Relaxed structures: P21/c MoO2(100) on Fd-3m ZnGa2O4(111)

2 cells of MoO2(100) on 2 of ZnGa2O4(111), with [001] along [1-10]; the film is strained by +4.8% and +4.4% in the plane and −3.2% along its normal. The learned potential PET-MAD placed the film on the substrate, for up to three pairs of terminations. DFT then relaxed up to 6 Å on each side of the interface, with the rest of the substrate held and the rest of the film rigid, and the same atoms of each slab alone.

The interface (32 Ga, 24 Mo, 112 O and 16 Zn atoms), relaxed in r2SCAN+rVV10:
184
Lattice="-2.9424 5.0964 0 -8.8272 -5.0964 0 0 0 46.08" pbc="T T F"
Ga -5.886 3.393 6.694
Zn -5.973 -3.449 7.394
Zn -2.861 1.744 7.428
O -2.982 -0.127 7.538
O -4.54 2.577 7.547
O -7.248 2.604 7.556
O -7.443 -2.467 7.713
O -8.798 -0.116 7.715
O -10.18 -2.481 7.756
O -0.044 -0.025 7.846
O -5.845 0.022 7.863
Ga -8.789 -3.37 8.705
Ga -7.383 -0.867 8.687
Ga -10.254 -0.83 8.703
Ga -4.491 -0.826 8.89
Ga -5.906 1.618 8.891
Ga -4.317 4.302 8.919
O -2.935 -1.694 9.737
O -8.808 -1.688 9.844
O -7.503 -4.332 9.982
O -5.855 -1.556 10.019
O -7.217 0.804 10.021
O -4.504 0.796 9.997
O -1.366 0.766 10.022
O -2.961 3.531 10.023
Zn -5.932 -3.425 10.649
Zn -2.898 1.725 10.684
Ga -8.792 -5.076 11.225
Ga -5.921 -0.02 11.251
Zn -8.835 -1.703 11.772
Zn -2.934 -1.694 11.831
O -8.827 -3.553 12.501
O -10.433 -0.772 12.501
O -7.222 -0.772 12.501
O -4.548 -0.772 12.501
O -1.337 -0.772 12.501
O -5.885 1.544 12.501
O -5.885 -3.398 12.611
O -2.942 1.699 12.611
Ga -7.356 -4.247 13.647
Ga -5.885 -1.699 13.647
Ga -7.356 0.849 13.647
Ga -4.414 0.849 13.647
Ga -1.471 0.849 13.647
Ga -2.942 3.398 13.647
O -5.885 0 14.684
O 0 0 14.684
O -7.222 -2.626 14.794
O -4.548 -2.626 14.794
O -8.827 0.155 14.794
O -2.942 0.155 14.794
O -4.279 2.471 14.794
O -1.606 2.471 14.794
Zn -8.827 -1.699 15.449
Zn -2.942 -1.699 15.449
Ga -5.885 -3.398 16.05
Ga -2.942 1.699 16.05
Zn -5.885 0 16.651
Zn 0 0 16.651
O -7.222 -4.169 17.306
O -5.885 -1.854 17.306
O -7.49 0.927 17.306
O -4.279 0.927 17.306
O -1.605 0.927 17.306
O -2.942 3.243 17.306
O -8.827 -1.699 17.416
O -2.942 -1.699 17.416
Ga -7.356 -2.548 18.452
Ga -4.414 -2.548 18.452
Ga -8.827 0 18.452
Ga -2.942 0 18.452
Ga -4.414 2.548 18.452
Ga -1.471 2.548 18.452
O -5.885 -3.398 19.489
O -2.942 1.699 19.489
O -8.827 -3.243 19.599
O -10.164 -0.927 19.599
O -7.49 -0.927 19.599
O -4.279 -0.927 19.599
O -1.605 -0.927 19.599
O -5.885 1.854 19.599
Zn -5.888 -0.005 20.22
Zn -11.764 0.002 20.325
Ga -5.845 3.418 20.817
Ga -8.884 -1.719 20.873
Zn -6.013 -3.465 21.407
Zn -2.911 1.705 21.462
O -7.3 2.572 21.97
O -7.527 -2.481 22.087
O -8.835 -0.161 22.116
O -3.006 -0.174 22.097
O -4.558 2.584 22.124
O -10.187 -2.437 22.155
O -5.837 0.015 22.275
O -2.992 5.062 22.267
Ga -4.416 -0.998 23.119
Ga -6.002 1.748 23.088
Ga -7.449 -0.917 23.194
Ga -8.893 -3.429 23.392
Ga -10.367 -0.859 23.416
Ga -1.511 -0.827 23.412
O -5.978 3.304 24.201
O -5.88 -1.577 24.29
O -1.509 0.828 24.292
O -7.504 -4.312 24.358
O -8.793 -1.692 24.363
O -7.147 0.803 24.358
O -3.028 3.614 24.518
Zn -8.879 1.607 24.788
Zn -2.966 1.791 24.811
Ga -6.056 -0.214 25.512
O -4.386 0.476 25.51
O -6.135 -2.949 26.721
O -1.856 -0.461 26.782
O -7.298 -0.272 26.844
O -2.965 2.286 26.845
Mo -3.146 4.226 27.272
Mo -8.002 -2.071 27.412
Mo -3.583 0.577 27.392
Mo -7.398 1.761 27.508
O -8.668 -3.941 27.765
O -9.771 -1.209 27.78
O -5.404 1.396 27.85
O -4.248 -1.355 27.866
O -6.927 -1.943 29
O -2.487 0.674 29.036
O -8.041 0.87 29.038
O -3.65 3.436 28.977
Mo -4.932 -2.231 29.546
Mo -8.749 -1.1 29.47
Mo -0.522 0.284 29.474
Mo -4.292 1.501 29.526
O -9.407 -2.814 30.168
O -5.011 -0.244 30.194
O -10.424 0.011 30.16
O -6.004 2.575 30.204
O -5.896 -2.732 31.292
O -7.846 -0.469 31.259
O -1.459 -0.194 31.271
O -3.408 2.099 31.273
Mo -5.967 -0.708 31.972
Mo -9.551 0.62 31.97
Mo -1.554 1.84 31.972
Mo -5.138 3.168 31.97
O -8.399 -3.654 32.495
O -10.208 -1.291 32.491
O -3.985 -1.106 32.495
O -5.795 1.257 32.491
O -6.626 -1.621 33.592
O -8.439 0.738 33.593
O -2.212 0.927 33.592
O -4.025 3.286 33.593
Mo -7.281 -3.525 34.112
Mo -2.868 -0.977 34.112
Mo -6.455 0.35 34.112
Mo -2.041 2.898 34.112
O -8.983 -2.468 34.836
O -10.934 -0.2 34.838
O -4.569 0.08 34.836
O -6.52 2.348 34.838
O -6.389 -2.897 35.913
O -1.976 -0.349 35.913
O -7.443 -0.109 35.908
O -3.03 2.439 35.908
Mo -8.075 -1.853 36.592
Mo -3.662 0.696 36.592
Mo -7.507 1.872 36.593
Mo -3.093 4.42 36.593
O -8.738 -3.779 37.101
O -4.324 -1.23 37.101
O -9.919 -1.066 37.101
O -5.506 1.482 37.101
O -7.009 -1.646 38.289
O -2.595 0.902 38.289
O -8.215 1.051 38.292
O -3.802 3.6 38.292
Mo -4.905 -2.04 38.709
Mo -8.924 -0.964 38.708
Mo -0.491 0.508 38.709
Mo -4.51 1.584 38.708
O -9.293 -2.67 39.374
O -4.88 -0.121 39.374
O -10.602 -0.024 39.372
O -6.189 2.524 39.372

The strained slab of P21/c MoO2(100) alone (24 Mo and 48 O atoms), relaxed in r2SCAN+rVV10:
72
Lattice="-2.9424 5.0964 0 -8.8272 -5.0964 0 0 0 25.92" pbc="T T F"
O -6.234 -2.931 6.65
O -3.104 2.269 6.648
O -1.821 -0.383 6.651
O -7.52 -0.274 6.65
Mo -7.941 -1.923 7.343
Mo -3.526 0.625 7.342
Mo -7.539 1.706 7.342
Mo -3.123 4.261 7.345
O -8.65 -3.965 7.735
O -4.232 -1.42 7.736
O -9.826 -1.248 7.739
O -5.41 1.3 7.741
O -6.916 -1.867 8.936
O -2.503 0.679 8.937
O -8.097 0.849 8.937
O -3.68 3.398 8.935
Mo -4.925 -2.252 9.433
Mo -8.761 -1.069 9.435
Mo -0.513 0.297 9.435
Mo -4.347 1.479 9.435
O -9.404 -2.821 10.118
O -4.987 -0.272 10.118
O -10.44 -0.022 10.116
O -6.027 2.527 10.115
O -5.901 -2.736 11.2
O -7.854 -0.465 11.2
O -1.487 -0.189 11.201
O -3.441 2.084 11.2
Mo -5.978 -0.718 11.904
Mo -9.562 0.61 11.902
Mo -1.564 1.83 11.904
Mo -5.148 3.158 11.902
O -8.409 -3.664 12.427
O -10.219 -1.301 12.423
O -3.996 -1.116 12.427
O -5.805 1.247 12.423
O -6.636 -1.631 13.524
O -8.449 0.728 13.525
O -2.223 0.917 13.524
O -4.036 3.276 13.525
Mo -7.292 -3.535 14.044
Mo -2.878 -0.987 14.044
Mo -6.465 0.34 14.044
Mo -2.051 2.888 14.044
O -8.993 -2.478 14.768
O -10.944 -0.21 14.77
O -4.58 0.07 14.768
O -6.53 2.338 14.77
O -6.399 -2.907 15.845
O -1.986 -0.359 15.845
O -7.454 -0.119 15.841
O -3.04 2.429 15.841
Mo -8.086 -1.863 16.523
Mo -3.672 0.686 16.523
Mo -7.517 1.862 16.525
Mo -3.104 4.41 16.525
O -8.748 -3.789 17.033
O -4.334 -1.24 17.033
O -9.93 -1.076 17.034
O -5.516 1.472 17.034
O -7.019 -1.656 18.221
O -2.606 0.892 18.221
O -8.226 1.041 18.224
O -3.812 3.59 18.224
Mo -4.915 -2.05 18.641
Mo -8.934 -0.974 18.64
Mo -0.502 0.498 18.641
Mo -4.52 1.574 18.64
O -9.304 -2.68 19.306
O -4.89 -0.131 19.306
O -10.613 -0.034 19.304
O -6.199 2.514 19.304
